Relaxed point defects in STeLa4O4 (P-3m1)

Each is one defect in a periodic cell, named by the atoms that it adds and removes. Nearby atoms may have rearranged, and its site needn't be the most stable one. Unless it was free, the lattice is the bulk crystal's, which may come from another functional.

La in place of one S atom (La29O28S6Te7, charge +3), relaxed in r2SCAN:
70
Lattice="8.2142 7.1137 0 -2.0535 10.6705 0 0 0 14.5295" pbc="T T T"
S 2.097 3.593 0.031
S 0.01 7.058 0.028
S 4.057 7.134 0.028
S 2.075 10.667 0.029
S 6.157 10.697 0.031
S 4.088 14.213 0.03
La 0.003 2.403 1.989
La 2.055 5.929 1.99
La 6.131 5.914 1.989
La 0.029 9.464 1.989
La 4.112 9.489 1.991
La 2.055 13.037 1.993
La 6.156 13.044 1.99
O 6.204 8.277 2.548
O -0.041 11.829 2.544
O 6.16 15.462 2.545
O -0.002 4.726 2.582
O 4.124 4.75 2.583
O 2.043 8.309 2.585
O 4.109 11.856 2.588
O 0.002 2.38 4.353
O 2.054 5.928 4.364
O 6.154 5.924 4.354
O 0.01 9.481 4.353
O 4.126 9.474 4.355
O 2.035 13.033 4.357
O 6.161 13.065 4.353
La 0 4.744 4.984
La 4.107 4.744 4.986
La 2.055 8.298 4.985
La 6.171 8.295 4.973
La -0.01 11.851 4.972
La 4.109 11.857 4.972
La 6.161 15.426 4.973
Te 0 0 7.301
Te 2.083 3.561 7.277
Te -0.005 7.094 7.283
Te 4.095 7.13 7.284
Te 2.072 10.684 7.278
Te 6.145 10.677 7.279
Te 4.097 14.208 7.278
La 0.004 2.472 9.457
La 6.07 5.879 9.454
La 0.089 9.428 9.452
La 2.052 5.926 9.572
La 4.106 9.492 9.551
La 2.059 13.039 9.552
La 6.155 13.036 9.554
O 0.001 4.726 10.204
O 4.12 4.75 10.199
O 2.039 8.305 10.2
O 4.108 11.859 10.208
O 6.199 8.305 10.314
O -0.02 11.83 10.316
O 6.134 15.443 10.32
La -2.052 10.66 11.688
O 0.034 2.317 12.014
O 2.054 5.93 11.975
O 6.18 5.993 12.009
O -0.063 9.482 12
O 3.982 9.524 11.996
O 6.189 12.914 12.004
O 2.148 13.128 12.003
La 0.067 4.661 12.612
La 4.143 4.841 12.609
La 1.952 8.281 12.607
La 4.105 11.855 12.618
La 5.822 8.493 12.737
La 0.33 12.061 12.738
La 6.164 15.021 12.743

La in place of one S atom (La29O28S6Te7, charge +5), loosely relaxed in r2SCAN:
70
Lattice="8.2142 7.1137 0 -2.0535 10.6705 0 0 0 14.5295" pbc="T T T"
La 4.149 9.493 1.948
La 2.041 13.005 1.947
La 6.137 13.073 1.948
La 2.056 5.928 1.984
La 0.002 2.503 2.081
La 6.05 5.862 2.083
La 0.116 9.419 2.08
O 6.265 8.238 2.495
O -0.102 11.797 2.493
O 4.108 11.857 2.524
O 6.164 15.531 2.494
O 4.072 4.715 2.566
O -0.006 4.79 2.566
O 2.102 8.282 2.565
O 2.054 5.929 4.346
O 4.168 9.476 4.311
O 2.016 12.999 4.308
O 6.14 13.097 4.31
O -0.006 2.437 4.367
O 6.11 5.888 4.369
O 0.061 9.458 4.365
La 4.106 11.857 4.95
La 4.064 4.702 5.015
La -0.012 4.803 5.014
La 2.113 8.283 5.013
La 6.162 8.286 4.966
La -0.009 11.863 4.966
La 6.174 15.418 4.967
Te 6.163 10.588 7.235
Te 1.993 10.698 7.243
Te 4.174 14.272 7.237
Te 2.022 3.561 7.297
Te 0.02 7.141 7.3
Te 4.121 7.089 7.301
Te 8.213 7.115 7.252
La 3.959 9.534 9.405
La 6.194 12.894 9.41
La 2.163 13.143 9.409
La 0.03 2.302 9.523
La 6.204 5.989 9.524
La -0.077 9.492 9.524
La 2.053 5.926 9.6
O 4.108 11.86 10.116
O 6.012 8.399 10.165
O 0.151 11.933 10.171
O 6.15 15.242 10.171
O 0.119 4.506 10.29
O 4.253 4.958 10.287
O 1.787 8.313 10.288
O 3.811 9.577 11.867
O 6.232 12.75 11.871
O 2.27 13.243 11.872
O 2.055 5.928 12.031
O 6.6 6.218 12.25
O 0.024 1.841 12.256
O -0.471 9.724 12.265
La 5.702 8.576 12.42
La 0.457 12.109 12.428
La 6.155 14.886 12.428
La 4.106 11.86 12.523
La 0.095 4.631 12.641
La 4.155 4.877 12.639
La 1.907 8.276 12.64
La 8.2 7.115 13.494
S 2.1 3.497 14.478
S -0.072 7.101 14.477
S 4.142 7.186 14.47
S 6.19 10.598 14.48
S 1.981 10.682 14.483
S 4.157 14.293 14.48

La in place of one S atom (La29O28S6Te7, charge -1), relaxed in r2SCAN:
70
Lattice="8.2142 7.1137 0 -2.0535 10.6705 0 0 0 14.5295" pbc="T T T"
S 2.063 3.573 0.002
S 0.009 7.107 0.001
S 4.087 7.113 -0.001
La 8.204 7.105 0.005
La 0.003 2.348 1.896
La 2.053 5.929 1.929
La 6.173 5.942 1.903
La -0.014 9.493 1.902
La 4.085 9.494 1.945
La 6.166 13.021 1.944
La 2.072 13.06 1.946
O 0.016 4.7 2.556
O 4.14 4.78 2.56
O 2 8.312 2.561
O 6.067 8.354 2.615
O 0.093 11.911 2.612
O 4.109 11.858 2.572
O 6.161 15.314 2.611
O 0 2.361 4.312
O 2.055 5.93 4.322
O 6.17 5.937 4.317
O -0.011 9.494 4.316
O 4.053 9.5 4.353
O 6.177 12.995 4.351
O 2.09 13.084 4.353
La 0.007 4.722 4.947
La 6.15 8.309 4.945
La 0.008 11.866 4.944
La 6.161 15.408 4.944
La 4.123 4.762 4.951
La 2.028 8.307 4.951
La 4.107 11.86 4.967
Te 2.064 3.555 7.259
Te -0.005 7.114 7.257
Te 4.112 7.122 7.258
Te 8.21 7.116 7.262
Te 2.058 10.667 7.265
Te 6.161 10.67 7.266
Te 4.097 14.237 7.266
La 0 2.382 9.578
La 2.052 5.932 9.552
La 6.152 5.925 9.576
La 0.007 9.483 9.574
La 4.131 9.483 9.57
La 2.036 13.027 9.569
La 6.155 13.067 9.57
O 4.07 4.707 10.164
O -0.017 4.793 10.169
O 2.105 8.291 10.167
O 6.171 8.297 10.207
O -0.009 11.853 10.207
O 4.108 11.86 10.196
O 6.159 15.428 10.205
O 0.002 2.475 11.912
O 2.05 5.931 11.947
O 6.068 5.876 11.908
O 0.089 9.436 11.907
O 4.158 9.48 11.958
O 2.019 13.008 11.96
O 6.147 13.095 11.962
La 4.087 4.729 12.571
La -0.004 4.768 12.576
La 2.076 8.296 12.574
La 6.176 8.294 12.625
La -0.016 11.847 12.622
La 4.106 11.861 12.589
La 6.156 15.436 12.619
S 2.074 10.677 14.519
S 6.15 10.684 14.517
S 4.098 14.218 14.517

La in place of one S atom (La29O28S6Te7, charge -3, atomic moments summing to 1.3 μB), relaxed in r2SCAN:
70
Lattice="8.2142 7.1137 0 -2.0535 10.6705 0 0 0 14.5295" pbc="T T T"
S 2.064 3.571 0.005
S 0.011 7.104 0.005
La -0.078 9.528 1.847
La 0.002 2.32 1.929
La 2.058 5.927 1.931
La 6.243 5.969 1.854
La 4.071 9.489 1.945
La 6.173 13.011 1.946
La 2.078 13.07 1.947
O 0.013 4.742 2.586
O 4.099 4.754 2.574
O 2.046 8.281 2.571
O 6.022 8.371 2.647
O 0.141 11.932 2.646
O 4.113 11.858 2.583
O 6.164 15.274 2.627
O 2.053 5.929 4.348
O 6.178 5.933 4.331
O -0.012 9.491 4.326
O 0 2.369 4.368
O 4.043 9.516 4.375
O 6.171 12.985 4.373
O 2.112 13.086 4.376
La 4.132 4.766 4.931
La 2.021 8.31 4.928
La 6.147 8.302 4.944
La 0.012 11.859 4.942
La 6.161 15.414 4.931
La 0.008 4.726 4.951
La 4.112 11.859 4.97
Te 2.058 3.547 7.262
Te -0.01 7.109 7.266
Te 4.104 7.121 7.255
Te 8.213 7.113 7.268
Te 2.046 10.66 7.267
Te 6.183 10.672 7.281
Te 4.103 14.239 7.272
La 0 2.361 9.602
La 2.048 5.919 9.551
La 6.152 5.916 9.584
La 0.003 9.472 9.582
La 4.123 9.48 9.57
La 2.045 13.024 9.572
La 6.157 13.073 9.6
O 4.048 4.705 10.137
O 2.111 8.265 10.139
O -0.016 4.794 10.157
O 6.149 8.295 10.164
O 0.01 11.852 10.166
O 4.12 11.863 10.173
O 6.156 15.432 10.196
O -0.005 2.5 11.905
O 6.03 5.818 11.885
O 2.042 5.918 11.935
O 0.124 9.37 11.881
O 4.092 9.507 11.93
O 2.085 13.042 11.935
O 6.152 13.064 11.961
La 4.076 4.71 12.573
La -0.015 4.761 12.584
La 2.086 8.283 12.571
La 6.15 8.25 12.62
La -0.002 11.794 12.624
La 4.114 11.862 12.592
La 6.158 15.516 12.671
La -0.013 0.237 14.456
S 4.071 7.098 14.523
S 2.093 10.666 14.517
S 6.144 10.685 14.523
S 4.102 14.215 14.524

La in place of one S atom (La29O28S6Te7, charge +2, atomic moments summing to 1.7 μB), loosely relaxed in r2SCAN:
70
Lattice="8.2142 7.1137 0 -2.0535 10.6705 0 0 0 14.5295" pbc="T T T"
S 2.073 3.57 0.061
S 0.003 7.088 0.062
S 4.084 7.121 0.062
S 2.064 10.661 0.061
S 6.163 10.682 0.058
S 4.094 14.227 0.06
La 0 2.418 2.015
La 2.054 5.928 1.987
La 6.12 5.905 2.016
La 0.042 9.461 2.015
La 4.121 9.486 1.984
La 2.049 13.031 1.984
La 6.154 13.053 1.983
O -0.005 4.728 2.601
O 4.122 4.747 2.602
O 2.045 8.311 2.601
O 6.215 8.271 2.564
O -0.052 11.825 2.56
O 4.108 11.856 2.591
O 6.16 15.474 2.56
O 0.002 2.381 4.374
O 2.053 5.928 4.364
O 6.153 5.925 4.375
O 0.009 9.48 4.372
O 4.139 9.467 4.355
O 2.022 13.024 4.355
O 6.16 13.08 4.354
La 4.098 4.739 4.995
La 0 4.754 4.994
La 2.063 8.295 4.995
La 6.173 8.295 4.994
La -0.011 11.85 4.992
La 4.106 11.857 4.963
La 6.16 15.427 4.993
Te 2.093 3.566 7.264
Te -0.006 7.088 7.271
Te 4.085 7.137 7.268
Te 2.101 10.69 7.259
Te 6.122 10.702 7.258
Te 4.095 14.179 7.259
Te -2.051 10.67 7.387
La 0.001 2.592 9.446
La 5.971 5.821 9.452
La 0.192 9.377 9.455
La 2.054 5.927 9.606
La 4.148 9.494 9.585
La 2.04 13.005 9.589
La 6.136 13.075 9.589
O 4.059 4.709 10.217
O -0.004 4.798 10.217
O 2.106 8.268 10.215
O 6.14 8.342 10.245
O 4.108 11.857 10.223
O 0.045 11.851 10.25
O 6.13 15.376 10.251
La 8.212 7.114 11.107
O 0.023 2.345 12.021
O 2.052 5.929 12.009
O 6.165 5.964 12.02
O -0.029 9.472 12.016
O 4.03 9.521 12.017
O 6.172 12.962 12.019
O 2.118 13.092 12.021
La 0.037 4.677 12.634
La 4.14 4.806 12.634
La 1.979 8.294 12.634
La 4.106 11.856 12.624
La 5.933 8.425 12.708
La 0.222 11.983 12.713
La 6.161 15.157 12.715

La in place of one S atom (La29O28S6Te7, charge +4, atomic moments summing to 0.3 μB), loosely relaxed in r2SCAN:
70
Lattice="8.2142 7.1137 0 -2.0535 10.6705 0 0 0 14.5295" pbc="T T T"
S 2.09 3.584 0.034
S 0.004 7.069 0.034
S 4.068 7.131 0.033
S 2.066 10.662 0.03
S 6.165 10.689 0.031
S 4.09 14.224 0.03
La 0.003 2.425 2.021
La 2.054 5.929 2.001
La 6.114 5.904 2.022
La 0.046 9.457 2.021
La 4.119 9.489 1.996
La 2.052 13.034 1.997
La 6.153 13.051 1.998
O 6.219 8.27 2.545
O -0.054 11.822 2.543
O 6.159 15.478 2.544
O -0.005 4.732 2.592
O 4.12 4.746 2.593
O 2.047 8.309 2.592
O 4.108 11.856 2.584
O 0.002 2.382 4.368
O 2.053 5.929 4.372
O 6.151 5.924 4.369
O 0.01 9.48 4.367
O 4.137 9.469 4.357
O 2.025 13.026 4.358
O 6.16 13.077 4.358
La 0 4.75 4.992
La 4.1 4.74 4.993
La 2.059 8.297 4.991
La 6.17 8.296 4.983
La -0.008 11.852 4.982
La 4.108 11.857 4.963
La 6.16 15.425 4.983
Te 2.089 3.567 7.283
Te -0.006 7.081 7.285
Te 4.086 7.132 7.283
Te 2.089 10.685 7.275
Te 6.138 10.694 7.273
Te 4.097 14.196 7.274
Te -2.052 10.67 7.351
La -0.001 2.549 9.41
La 6.003 5.836 9.405
La 0.16 9.394 9.405
La 2.052 5.926 9.583
La 4.133 9.492 9.554
La 2.048 13.016 9.555
La 6.142 13.058 9.555
O -0.003 4.737 10.212
O 4.112 4.742 10.209
O 2.052 8.305 10.21
O 4.107 11.858 10.217
O 6.211 8.299 10.284
O -0.028 11.818 10.285
O 6.134 15.454 10.287
La 6.16 17.777 11.396
O 0.032 2.269 12.04
O 2.053 5.929 11.988
O 6.226 6.011 12.036
O -0.103 9.506 12.032
O 4.01 9.511 11.999
O 6.186 12.944 12.004
O 2.124 13.112 12.003
La 0.063 4.659 12.623
La 4.146 4.839 12.622
La 1.952 8.285 12.621
La 4.105 11.856 12.619
La 5.834 8.483 12.75
La 0.318 12.051 12.749
La 6.167 15.036 12.751

La in place of one S atom (La29O28S6Te7, charge -2, atomic moments summing to 0.7 μB), relaxed in r2SCAN:
70
Lattice="8.2142 7.1137 0 -2.0535 10.6705 0 0 0 14.5295" pbc="T T T"
S 0.01 7.1 0.005
La -1.89 10.61 0.024
La 0 2.316 1.871
La 2.059 5.919 1.928
La 6.213 5.969 1.869
La -0.004 9.48 1.93
La 4.081 9.493 1.944
La 6.168 13.012 1.944
La 2.074 13.066 1.945
O 0.01 4.696 2.557
O 4.129 4.77 2.56
O 2.056 8.273 2.585
O 6.05 8.364 2.619
O 0.106 11.931 2.624
O 4.109 11.86 2.577
O 6.146 15.28 2.626
O -0.004 2.353 4.317
O 2.05 5.913 4.333
O 6.172 5.944 4.314
O 0.001 9.483 4.363
O 4.056 9.509 4.365
O 6.176 12.982 4.36
O 2.097 13.084 4.363
La 0.005 4.711 4.936
La 4.129 4.764 4.935
La 6.152 8.306 4.937
La 0.005 11.864 4.942
La 6.156 15.404 4.941
La 2.037 8.298 4.957
La 4.106 11.857 4.968
Te 2.063 3.556 7.257
Te -0.01 7.109 7.262
Te 4.109 7.119 7.264
Te 8.207 7.119 7.266
Te 2.049 10.673 7.276
Te 6.166 10.675 7.274
Te 4.09 14.24 7.269
La -0.007 2.386 9.579
La 2.045 5.938 9.55
La 6.146 5.931 9.579
La -0.001 9.487 9.581
La 4.125 9.486 9.581
La 2.031 13.031 9.572
La 6.148 13.073 9.575
O 4.055 4.712 10.148
O -0.021 4.811 10.155
O 2.098 8.288 10.16
O 6.167 8.298 10.194
O -0.013 11.861 10.186
O 4.105 11.867 10.183
O 6.152 15.432 10.193
O -0.019 2.517 11.891
O 2.046 5.937 11.94
O 6.037 5.868 11.892
O 0.092 9.429 11.903
O 4.111 9.505 11.948
O 2.033 13.03 11.946
O 6.135 13.088 11.953
La 4.08 4.729 12.567
La -0.014 4.782 12.572
La 2.075 8.304 12.578
La 6.201 8.282 12.636
La -0.048 11.848 12.622
La 4.097 11.864 12.589
La 6.147 15.464 12.625
S 2.058 3.573 14.524
S 4.087 7.114 14.524
S 2.075 10.681 14.525
S 6.144 10.686 14.511
S 4.095 14.223 14.515

La in place of one S atom (La29O28S6Te7, charge -4, atomic moments summing to 1 μB), loosely relaxed in r2SCAN:
70
Lattice="8.2142 7.1137 0 -2.0535 10.6705 0 0 0 14.5295" pbc="T T T"
S 2.075 3.579 0.011
La 8.005 7.284 0.05
La 0.067 2.341 1.932
La 2.065 5.941 1.93
La 6.247 5.909 1.882
La -0.096 9.542 1.854
La 4.083 9.485 1.934
La 6.186 12.999 1.943
La 2.099 13.069 1.95
O 4.073 4.745 2.58
O 0.025 4.788 2.588
O 2.068 8.281 2.565
O 6.04 8.391 2.612
O 4.122 11.847 2.581
O 0.187 11.932 2.647
O 6.209 15.235 2.632
O 0.032 9.472 4.334
O 0.016 2.42 4.369
O 2.058 5.937 4.355
O 6.141 5.888 4.351
O 4.063 9.511 4.363
O 6.165 12.973 4.377
O 2.129 13.078 4.382
La 4.121 4.751 4.942
La 2.046 8.311 4.923
La 6.192 8.288 4.901
La 0.002 11.847 4.932
La 6.168 15.439 4.923
La 0.01 4.751 4.958
La 4.122 11.853 4.97
Te 0.003 0.002 7.25
Te -0.005 7.145 7.249
Te 4.128 7.122 7.239
Te 2.063 3.537 7.256
Te 2.029 10.671 7.254
Te 6.173 10.651 7.257
Te 4.104 14.24 7.264
La 2.049 5.93 9.549
La 0.008 2.34 9.604
La 6.178 5.923 9.588
La -0.036 9.496 9.606
La 4.103 9.486 9.559
La 2.038 13.031 9.597
La 6.16 13.05 9.594
O 4.039 4.707 10.14
O 2.098 8.271 10.145
O 6.11 8.33 10.137
O -0.002 4.809 10.152
O 0.027 11.872 10.189
O 4.104 11.861 10.169
O 6.159 15.383 10.185
O -0.003 2.536 11.893
O 6.007 5.819 11.873
O 2.047 5.929 11.937
O 0.124 9.389 11.896
O 4.082 9.509 11.927
O 2.08 13.042 11.954
O 6.147 13.013 11.952
La 4.073 4.703 12.573
La -0.019 4.782 12.578
La 2.08 8.29 12.573
La 6.174 8.272 12.561
La 4.103 11.863 12.591
La -0.106 11.776 12.679
La 6.159 15.537 12.666
S 0.013 7.11 14.527
S 4.093 7.103 14.513
S 2.074 10.672 14.519
S 6.156 10.672 14.516
S 4.11 14.195 14.525

La in place of one Te atom (La29O28S7Te6, charge +1, atomic moments summing to 1.1 μB), relaxed in r2SCAN:
70
Lattice="8.2142 7.1137 0 -2.0535 10.6705 0 0 0 14.5295" pbc="T T T"
La -0.019 2.401 1.843
La 0.016 9.447 1.845
La 2.052 5.918 1.918
La 6.133 5.907 1.872
La 4.087 9.488 1.899
La 2.08 13.048 1.882
La 6.148 13.017 1.901
O 0 11.86 2.419
O 4.084 4.728 2.528
O -0.007 4.779 2.514
O 2.087 8.265 2.51
O 6.139 8.289 2.478
O 4.107 11.846 2.539
O 6.142 15.397 2.478
O -0.03 2.452 4.196
O 0.06 9.405 4.187
O 2.041 5.914 4.336
O 6.109 5.888 4.259
O 4.085 9.495 4.3
O 2.091 13.038 4.271
O 6.142 13.005 4.301
La -0.047 11.836 4.711
La 6.172 8.275 4.793
La 6.146 15.446 4.797
La 4.093 4.709 4.917
La -0.027 4.756 4.903
La 2.059 8.286 4.903
La 4.097 11.846 4.92
La -1.47 11.059 7.234
Te 1.943 3.395 7.264
Te 4.216 7.083 7.263
Te -0.083 7.291 7.272
Te 6.243 10.483 7.276
Te 1.856 10.681 7.263
Te 4.161 14.306 7.26
La 2.054 5.928 9.593
La 4.101 9.467 9.605
La 2.047 13.038 9.609
La 6.152 13.036 9.593
La 6.164 5.925 9.689
La -0.025 2.416 9.803
La 0.022 9.443 9.791
O 4.089 4.739 10.205
O 0 4.784 10.239
O 2.078 8.269 10.24
O 4.099 11.839 10.178
O 6.129 8.31 10.284
O 0.018 11.867 10.321
O 6.154 15.384 10.271
O 2.056 5.923 11.975
O 6.143 5.913 12.018
O 4.092 9.487 11.989
O 2.076 13.047 11.988
O 6.143 13.027 11.983
O -0.01 2.398 12.097
O 0.016 9.459 12.09
La 4.09 4.73 12.614
La -0.005 4.784 12.649
La 4.105 11.85 12.598
La 2.084 8.273 12.65
La 6.13 8.297 12.664
La 0.019 11.863 12.681
La 6.138 15.384 12.659
S 2.062 3.577 14.519
S 0.001 7.095 14.524
S 4.097 7.096 14.52
S 8.194 7.099 14.518
S 2.078 10.665 14.522
S 6.137 10.683 14.52
S 4.095 14.211 14.517

La in place of one Te atom (La29O28S7Te6, charge +3, atomic moments summing to 1 μB), relaxed in r2SCAN:
70
Lattice="8.2142 7.1137 0 -2.0535 10.6705 0 0 0 14.5295" pbc="T T T"
S 0.005 0.005 0.004
S 2.061 3.568 0.024
S 0.024 7.111 0.011
S 4.098 7.114 0.004
S 4.102 14.213 0.008
La 4.038 9.53 1.834
La 0.031 2.412 1.852
La 6.167 5.928 1.876
La 2.066 5.952 1.936
La 0.014 9.501 1.87
La 6.166 13.001 1.874
La 2.08 13.07 1.918
O 6.113 8.327 2.424
O 0.025 4.765 2.541
O 2.032 8.312 2.54
O 0.025 11.88 2.517
O 6.15 15.385 2.488
O 4.181 4.791 2.6
O 4.095 11.883 2.557
O -0.01 2.403 4.244
O -0.012 9.495 4.284
O 4.043 9.554 4.261
O 6.167 13.014 4.302
O 2.058 13.07 4.336
O 2.077 5.941 4.35
O 6.291 6.032 4.473
La 6.072 8.439 4.656
La -0.002 11.881 4.835
La 6.225 15.325 4.765
La 0.027 4.748 4.923
La 2.031 8.333 4.915
La 4.086 11.88 4.929
La 4.11 4.76 4.955
La 7.273 6.997 7.186
Te 1.991 3.466 7.264
Te 4.164 7.112 7.27
Te -0.054 7.236 7.263
Te 6.261 10.448 7.251
Te 1.948 10.688 7.256
Te 4.212 14.423 7.283
La 2.034 5.923 9.616
La 4.104 9.48 9.585
La 2.041 13.017 9.601
La 6.171 13.027 9.615
La 0.048 2.415 9.739
La -0.002 9.464 9.695
La 6.074 5.814 9.887
O 6.241 8.206 10.142
O 0.008 4.741 10.224
O 2.06 8.297 10.207
O -0.005 11.844 10.231
O 4.119 11.849 10.163
O 4.039 4.699 10.27
O 6.147 15.368 10.292
O 4.156 9.468 11.942
O -0.001 2.387 12.033
O 2.035 5.936 11.986
O 0.018 9.471 12.017
O 2.053 13.011 11.981
O 6.165 13.018 11.986
O 6.122 5.896 12.121
La 2.077 8.288 12.616
La 6.163 8.307 12.65
La 0.022 11.841 12.645
La 4.112 11.855 12.59
La 4.043 4.7 12.693
La -0.003 4.767 12.65
La 6.189 15.372 12.685
S 2.058 10.689 14.513
S 6.149 10.674 14.516

La in place of one Te atom (La29O28S7Te6, charge +5), relaxed in r2SCAN:
70
Lattice="8.2142 7.1137 0 -2.0535 10.6705 0 0 0 14.5295" pbc="T T T"
S 2.017 3.598 0.034
S -0.009 7.108 0.004
S 4.056 7.126 0.029
S 8.196 7.135 0.022
S 6.095 10.659 0.016
La 6.148 5.981 1.792
La 0.014 9.49 1.845
La 6.11 12.96 1.834
La -0.022 2.421 1.881
La 3.998 9.51 1.896
La 2.058 13.091 1.907
La 2.026 5.959 1.966
O -0.007 4.769 2.542
O 6.061 8.287 2.53
O -0.015 11.876 2.477
O 4.006 11.89 2.543
O 6.087 15.369 2.451
O 2.007 8.281 2.563
O 4.282 4.879 2.738
O -0.029 2.443 4.291
O -0.001 9.463 4.277
O 3.97 9.576 4.316
O 6.094 12.894 4.256
O 1.935 13.077 4.329
O 2.018 5.919 4.398
La 6.32 15.179 4.661
La 6.068 8.575 4.819
La -0.059 11.877 4.754
La -0.037 4.745 4.939
La 3.997 11.883 4.919
La 3.939 4.7 5.049
O 7.179 6.545 5.023
La 2.028 8.321 4.951
La 5.849 17.135 7.137
Te 4.181 14.323 7.211
Te 1.952 3.507 7.253
Te 4.341 7.123 7.326
Te -0.117 7.291 7.297
Te 1.71 10.722 7.265
Te 6.158 10.592 7.354
O 7.752 7.332 9.117
La 3.811 9.632 9.476
La 1.996 5.993 9.618
La 6.147 12.997 9.627
La 1.989 13.078 9.638
La 0.123 2.445 9.65
La 6.055 5.718 9.832
La -0.158 9.556 9.811
O 0.009 4.818 10.23
O 1.93 8.385 10.216
O 4.005 11.884 10.169
O 3.98 4.729 10.268
O 0.034 11.925 10.304
O 6.067 15.312 10.288
O 4.262 9.371 11.771
O -0.156 2.351 11.961
O 2.006 5.99 11.99
O 6.079 6.032 12.039
O 6.109 13 12.017
O 2.036 13.063 12.029
O -0.068 9.502 12.074
La -0.046 4.778 12.629
La 2.038 8.291 12.614
La 4.071 11.868 12.586
La 3.996 4.744 12.686
La -0.011 11.894 12.69
La 6.135 15.368 12.704
La 6.13 8.333 12.82
S 2.051 10.68 14.502
S 4.051 14.251 14.515

La in place of one Te atom (La29O28S7Te6, charge -1), relaxed in r2SCAN:
70
Lattice="8.2142 7.1137 0 -2.0535 10.6705 0 0 0 14.5295" pbc="T T T"
S 4.093 7.098 0
S 2.07 10.659 0.007
S 4.108 14.207 0.013
S 6.161 17.745 0.007
La -0.004 2.382 1.847
La 2.055 5.912 1.917
La 6.147 5.892 1.872
La 0.014 9.44 1.867
La 4.081 9.485 1.897
La 2.079 13.037 1.894
La 6.159 13.018 1.923
O 6.147 8.295 2.442
O 0.003 11.851 2.437
O 4.081 4.713 2.519
O 0.006 4.786 2.518
O 2.082 8.258 2.513
O 4.109 11.846 2.537
O 6.16 15.398 2.507
O -0.002 2.453 4.187
O 6.087 5.853 4.238
O 0.082 9.401 4.214
O 2.056 5.908 4.332
O 4.063 9.504 4.285
O 2.101 13.034 4.279
O 6.145 12.974 4.306
La -0.036 11.817 4.745
La 6.175 8.26 4.755
La 6.156 15.488 4.846
La 4.098 4.704 4.917
La -0.019 4.754 4.913
La 2.067 8.285 4.92
La 4.106 11.844 4.931
Te 4.278 7.108 7.232
Te -0.038 7.208 7.244
Te 1.858 10.704 7.238
Te 4.173 14.311 7.242
La 0.065 0.791 7.263
Te 1.956 3.419 7.268
Te 6.237 10.493 7.266
La 2.051 5.909 9.589
La 4.082 9.475 9.618
La 6.183 13.001 9.587
La 2.061 13.055 9.622
La 0.035 2.259 9.741
La 6.204 5.96 9.7
La -0.04 9.496 9.707
O 4.116 4.758 10.215
O 0.004 4.894 10.237
O 2.075 8.276 10.219
O 4.091 11.849 10.182
O 6.16 15.352 10.25
O 5.984 8.266 10.345
O 0.191 11.793 10.37
O 2.067 5.936 11.986
O 6.176 5.892 12.042
O -0.004 9.429 12.045
O 4.046 9.512 12.015
O 6.147 13.017 11.997
O 2.122 13.075 12.019
O -0.004 2.293 12.109
La 4.102 4.74 12.601
La 0.006 4.754 12.595
La 2.059 8.281 12.605
La 4.111 11.855 12.594
La 6.157 15.376 12.629
La 6.135 8.306 12.656
La 0.033 11.859 12.667
S 2.065 3.575 14.52
S 0.004 7.078 14.525
S 6.15 10.691 14.528

La in place of one Te atom (La29O28S7Te6, charge +2, atomic moments summing to 1.5 μB), loosely relaxed in r2SCAN:
70
Lattice="8.2142 7.1137 0 -2.0535 10.6705 0 0 0 14.5295" pbc="T T T"
S 0.003 7.096 0.002
S 4.096 7.092 -0.001
La -0.02 2.4 1.841
La 0.013 9.45 1.843
La 2.053 5.916 1.923
La 6.14 5.917 1.875
La 4.082 9.491 1.893
La 6.152 13.015 1.891
La 2.093 13.06 1.859
O 0.021 11.868 2.414
O 4.104 4.743 2.542
O -0.008 4.759 2.531
O 2.066 8.273 2.529
O 6.134 8.3 2.483
O 4.11 11.85 2.548
O 6.147 15.387 2.482
O -0.007 2.4 4.217
O 0.021 9.464 4.213
O 2.043 5.914 4.344
O 6.154 5.921 4.28
O 4.093 9.492 4.305
O 2.084 13.044 4.272
O 6.148 13.025 4.307
La 0.039 11.874 4.676
La 6.143 8.3 4.798
La 6.154 15.397 4.799
La -0.016 4.742 4.906
La 4.109 4.734 4.921
La 2.049 8.287 4.907
La 4.106 11.85 4.921
Te 1.945 3.403 7.26
Te 4.225 7.091 7.264
Te -0.087 7.286 7.27
Te 6.238 10.493 7.275
Te 1.875 10.674 7.257
La -1.428 11.056 7.303
Te 4.165 14.315 7.259
La 2.057 5.921 9.596
La 4.104 9.464 9.607
La 2.039 13.03 9.589
La 6.139 13.044 9.596
La 6.147 5.915 9.705
La -0.054 2.455 9.808
La 0.045 9.397 9.803
O 4.089 4.726 10.201
O -0.009 4.792 10.241
O 2.084 8.255 10.244
O -0.065 11.821 10.205
O 4.088 11.842 10.172
O 6.134 8.306 10.276
O 6.154 15.389 10.267
O 2.057 5.916 11.974
O 6.134 5.908 12.022
O 4.097 9.484 11.988
O 2.025 13.018 11.955
O 6.133 13.03 11.983
O -0.009 2.405 12.088
O 0.024 9.458 12.084
La 4.078 4.72 12.615
La 4.095 11.845 12.592
La -0.01 4.792 12.659
La 2.094 8.267 12.663
La 6.127 8.293 12.668
La 0.002 11.854 12.652
La 6.132 15.382 12.663
S 2.059 3.57 14.52
S 8.199 7.102 14.52
S 2.069 10.67 14.516
S 6.133 10.681 14.52
S 4.093 14.211 14.511
